Relaxed structures: Fm-3m NaBr(110) on R3m CsGeI3(11-20)

2 cells of NaBr(110) on 1 of CsGeI3(11-20), with [001] along [1-10-1]; the film is strained by +3.1% and +0.1% in the plane and −1.1% along its normal. The learned potential PET-MAD placed the film on the substrate, for up to three pairs of terminations. DFT then relaxed up to 6 Å on each side of the interface, with the rest of the substrate held and the rest of the film rigid, and the same atoms of each slab alone.

The interface (18 Br, 6 Cs, 6 Ge, 18 I and 18 Na atoms), relaxed in r2SCAN+rVV10:
66
Lattice="5.9553 0 0 0.2331 8.5009 0 0 0 57.6" pbc="T T F"
I 3.172 2.799 7.254
Ge 3.184 0.594 8.845
I 5.899 0.033 8.93
Cs 0.163 4.217 9.409
I 3.036 1.965 11.225
I 3.145 6.309 11.16
I 6.019 4.215 13.266
Ge 3.276 4.501 13.266
Cs 6.187 8.499 13.266
I 3.126 6.321 15.332
I 3.01 2.07 15.37
Ge 3.16 0.25 17.436
Cs 6.07 4.248 17.436
I 6.135 8.465 17.436
I 3.01 2.07 19.502
I 3.126 6.321 19.539
I 6.019 4.215 21.605
Ge 3.276 4.501 21.605
Cs 6.187 8.499 21.605
I 3.01 2.07 23.709
I 3.126 6.321 23.671
Ge 3.16 0.25 25.775
Cs 6.07 4.248 25.775
I 6.135 8.465 25.775
I 3.1 6.165 27.698
I 3.008 1.991 27.92
Cs 0.037 0.068 29.893
I 6.015 4.279 29.858
Ge 3.311 4.684 29.943
I 3.249 6.892 31.615
Br 0.081 0.652 33.674
Br 0.221 4.846 33.888
Na 3.061 0.583 34.044
Na 3.194 4.91 34.073
Na 0.148 2.735 35.805
Na 0.263 7.001 35.781
Br 3.127 2.723 35.917
Br 3.24 7.019 35.982
Br 0.085 0.62 37.934
Na 3.063 0.626 38.019
Br 0.201 4.866 37.971
Na 3.178 4.864 38.005
Na 0.141 2.743 40.034
Br 3.119 2.743 40.034
Na 0.258 6.993 40.034
Br 3.235 6.993 40.034
Br 0.083 0.618 42.093
Na 3.061 0.618 42.093
Br 0.2 4.868 42.093
Na 3.177 4.868 42.093
Na 0.141 2.743 44.151
Br 3.119 2.743 44.151
Na 0.258 6.993 44.151
Br 3.235 6.993 44.151
Br 0.084 0.616 46.224
Na 3.058 0.62 46.18
Br 0.2 4.867 46.224
Na 3.175 4.87 46.18
Br 3.122 2.745 48.24
Br 3.238 6.995 48.24
Na 0.148 2.745 48.366
Na 0.264 6.996 48.366
Na 3.064 0.62 50.129
Na 3.18 4.87 50.129
Br 0.087 0.617 50.353
Br 0.204 4.867 50.353

The strained slab of Fm-3m NaBr(110) alone (18 Br and 18 Na atoms), relaxed in r2SCAN+rVV10:
36
Lattice="5.9553 0 0 0.2331 8.5009 0 0 0 30.24" pbc="T T F"
Br 0.078 0.611 6.86
Br 0.194 4.862 6.86
Na 3.053 0.617 7.081
Na 3.17 4.867 7.081
Na 0.136 2.739 8.846
Na 0.252 6.989 8.846
Br 3.112 2.741 8.973
Br 3.229 6.992 8.973
Br 0.077 0.613 10.991
Na 3.054 0.616 11.03
Br 0.193 4.864 10.991
Na 3.171 4.867 11.03
Na 0.136 2.74 13.061
Br 3.113 2.74 13.061
Na 0.252 6.99 13.061
Br 3.23 6.99 13.061
Br 0.077 0.614 15.119
Na 3.055 0.614 15.119
Br 0.194 4.865 15.119
Na 3.171 4.865 15.119
Na 0.136 2.74 17.178
Br 3.113 2.74 17.178
Na 0.252 6.99 17.178
Br 3.23 6.99 17.178
Br 0.078 0.613 19.25
Na 3.052 0.616 19.206
Br 0.194 4.863 19.25
Na 3.169 4.867 19.206
Br 3.116 2.741 21.266
Br 3.232 6.992 21.266
Na 0.142 2.742 21.393
Na 0.259 6.992 21.393
Na 3.058 0.617 23.156
Na 3.174 4.867 23.156
Br 0.082 0.613 23.38
Br 0.198 4.864 23.38
